Relaxed structures: P2/c MgWO4(110) on Fm-3m ZrO2(110)

1 cell of MgWO4(110) on 2 of ZrO2(110), with [001] along [001]; the film is strained by +3.5% and −1.9% in the plane and −0.3% along its normal. The learned potential PET-MAD placed the film on the substrate, for up to three pairs of terminations. DFT then relaxed up to 6 Å on each side of the interface, with the rest of the substrate held and the rest of the film rigid, and the same atoms of each slab alone.

The interface (12 Mg, 92 O, 12 W and 22 Zr atoms), relaxed in r2SCAN+rVV10:
138
Lattice="0 5.0807 0 -7.1852 0 0 0 0 53.76" pbc="T T F"
O -5.389 1.227 6.628
O -1.796 1.227 6.628
O -5.389 3.863 6.628
O -1.797 3.863 6.628
Zr -7.184 5.079 6.892
Zr -3.592 5.079 6.892
Zr -5.387 2.539 8.282
Zr -1.795 2.539 8.282
O -7.184 1.272 8.465
O -3.592 1.272 8.465
O -7.184 3.796 8.464
O -3.591 3.796 8.464
Zr -3.593 0 10.332
Zr 0 0 10.332
O -5.388 1.271 10.259
O -1.796 1.271 10.259
O -5.389 3.819 10.259
O -1.796 3.819 10.259
O -3.593 1.27 12.047
O 0 1.27 12.047
Zr -5.389 2.54 12.047
Zr -1.796 2.54 12.047
O -3.593 3.811 12.047
O 0 3.811 12.047
Zr -3.593 0 13.844
Zr 0 0 13.844
O -5.389 1.27 13.844
O -1.796 1.27 13.844
O -5.389 3.811 13.844
O -1.796 3.811 13.844
O -3.593 1.27 15.64
O 0 1.27 15.64
Zr -5.389 2.54 15.64
Zr -1.796 2.54 15.64
O -3.593 3.811 15.64
O 0 3.811 15.64
Zr -3.593 0 17.436
Zr 0 0 17.436
O -5.389 1.27 17.436
O -1.796 1.27 17.436
O -5.389 3.811 17.436
O -1.796 3.811 17.436
O -3.593 1.27 19.233
O 0 1.27 19.233
Zr -5.389 2.54 19.233
Zr -1.796 2.54 19.233
O -3.593 3.811 19.233
O 0 3.811 19.233
Zr -3.575 0.034 20.992
O -5.469 1.369 20.976
O -1.883 3.924 20.972
O -1.711 1.36 21.121
O -5.265 3.893 21.103
Zr -7.159 5.059 21.056
O -0.035 3.536 22.513
O -3.76 1.073 22.785
Zr -5.358 2.539 22.819
Zr -1.737 2.538 22.85
O -6.974 1.069 23.025
O -3.477 3.644 23.03
O -1.95 1.37 24.527
O -5.626 3.905 24.454
Zr -3.463 5.025 24.614
O -1.529 3.99 24.781
Zr -7.169 0.236 24.876
O -5.053 1.393 24.992
O -0.007 1.929 26.074
O -3.753 3.433 26.095
Mg -1.896 2.602 26.23
W -5.49 2.794 26.327
O -6.354 4.372 26.792
O -2.784 0.787 26.881
O -5.239 1.961 27.891
O -1.697 3.635 28.029
W -2.627 0.131 28.535
Mg -6.166 0.18 28.613
O -0.769 1.098 28.804
O -4.241 4.479 28.799
O -2.967 1.731 29.563
O -6.687 3.444 29.621
Mg -4.729 2.71 29.81
W -1.109 2.688 29.856
O -2.035 4.262 30.375
O -5.642 0.932 30.512
O -0.992 1.957 31.485
O -4.6 3.681 31.615
W -5.527 0.182 32.131
Mg -1.882 0.166 32.173
O -3.658 1.144 32.389
O -7.129 4.489 32.358
O -5.857 1.756 33.175
O -2.385 3.487 33.208
W -3.989 2.715 33.437
Mg -0.449 2.731 33.393
O -4.914 4.298 33.951
O -1.338 0.937 34.081
O -3.899 1.979 35.067
O -0.322 3.703 35.197
W -1.248 0.204 35.713
Mg -4.788 0.188 35.755
O -2.85 4.511 35.94
O -6.565 1.166 35.971
O -1.579 1.778 36.757
O -5.292 3.509 36.79
W -6.895 2.737 37.019
Mg -3.356 2.753 36.975
O -0.635 4.32 37.533
O -4.244 0.959 37.663
O -6.806 2.001 38.649
O -3.228 3.725 38.779
W -4.155 0.226 39.295
Mg -0.51 0.21 39.337
O -5.757 4.533 39.522
O -2.286 1.188 39.553
O -4.485 1.8 40.339
O -1.013 3.531 40.372
Mg -6.262 2.775 40.557
W -2.617 2.759 40.601
O -3.542 4.342 41.115
O -7.151 0.981 41.244
O -2.512 1.997 42.212
O -6.113 3.759 42.377
Mg -3.4 0.219 42.936
W -7.019 0.26 42.874
O -1.427 4.553 43.112
O -5.17 1.198 43.193
O -0.193 1.851 43.906
O -3.922 3.543 43.941
Mg -2 2.736 44.083
W -5.536 2.809 44.221
O -2.756 0.963 44.801
O -6.415 4.423 44.769
O -5.472 2.148 45.851
O -2.095 3.486 45.919
W -2.463 0.069 46.328
Mg -6.088 0.391 46.479
O -4.067 0.089 47.143
O -0.907 0.614 47.064

The strained slab of P2/c MgWO4(110) alone (12 Mg, 48 O and 12 W atoms), relaxed in r2SCAN+rVV10:
72
Lattice="0 5.0807 0 -7.1852 0 0 0 0 34.56" pbc="T T F"
O -4.079 2.847 6.479
O -0.04 2.316 6.563
Mg -2.045 2.555 7.15
W -5.676 2.865 7.31
O -6.047 4.526 7.731
O -2.668 0.801 7.798
O -5.379 1.976 8.838
O -1.718 3.601 8.879
W -2.6 0.134 9.428
Mg -6.136 0.205 9.561
O -0.753 1.091 9.735
O -4.213 4.48 9.703
O -2.969 1.74 10.461
O -6.71 3.47 10.535
Mg -4.735 2.724 10.711
W -1.117 2.679 10.77
O -2.027 4.262 11.268
O -5.627 0.944 11.435
O -0.985 1.956 12.4
O -4.593 3.68 12.529
W -5.519 0.182 13.045
Mg -1.875 0.166 13.088
O -3.651 1.144 13.304
O -7.122 4.489 13.273
O -5.85 1.755 14.09
O -2.378 3.486 14.123
Mg -0.442 2.73 14.308
W -3.982 2.715 14.352
O -4.907 4.298 14.865
O -1.33 0.936 14.995
O -3.892 1.978 15.982
O -0.315 3.702 16.111
W -1.241 0.204 16.627
Mg -4.781 0.188 16.67
O -6.558 1.166 16.886
O -2.843 4.511 16.855
O -1.571 1.777 17.672
O -5.285 3.508 17.705
W -6.888 2.737 17.934
Mg -3.348 2.752 17.89
O -0.628 4.319 18.447
O -4.237 0.958 18.577
O -6.798 2 19.564
O -3.221 3.724 19.693
W -4.147 0.226 20.209
Mg -0.503 0.21 20.252
O -5.75 4.533 20.437
O -2.279 1.188 20.468
O -4.478 1.799 21.254
O -1.006 3.53 21.287
Mg -6.255 2.774 21.472
W -2.61 2.759 21.516
O -3.535 4.341 22.029
O -7.144 0.98 22.159
O -2.505 1.996 23.127
O -6.105 3.759 23.291
W -7.011 0.259 23.788
Mg -3.393 0.218 23.851
O -1.42 4.552 24.027
O -5.163 1.198 24.108
O -0.186 1.851 24.82
O -3.915 3.542 24.855
Mg -1.993 2.736 24.997
W -5.529 2.809 25.135
O -2.749 0.963 25.716
O -6.407 4.422 25.684
O -5.464 2.148 26.765
O -2.087 3.486 26.834
W -2.455 0.069 27.243
Mg -6.081 0.39 27.394
O -0.9 0.613 27.979
O -4.06 0.089 28.057
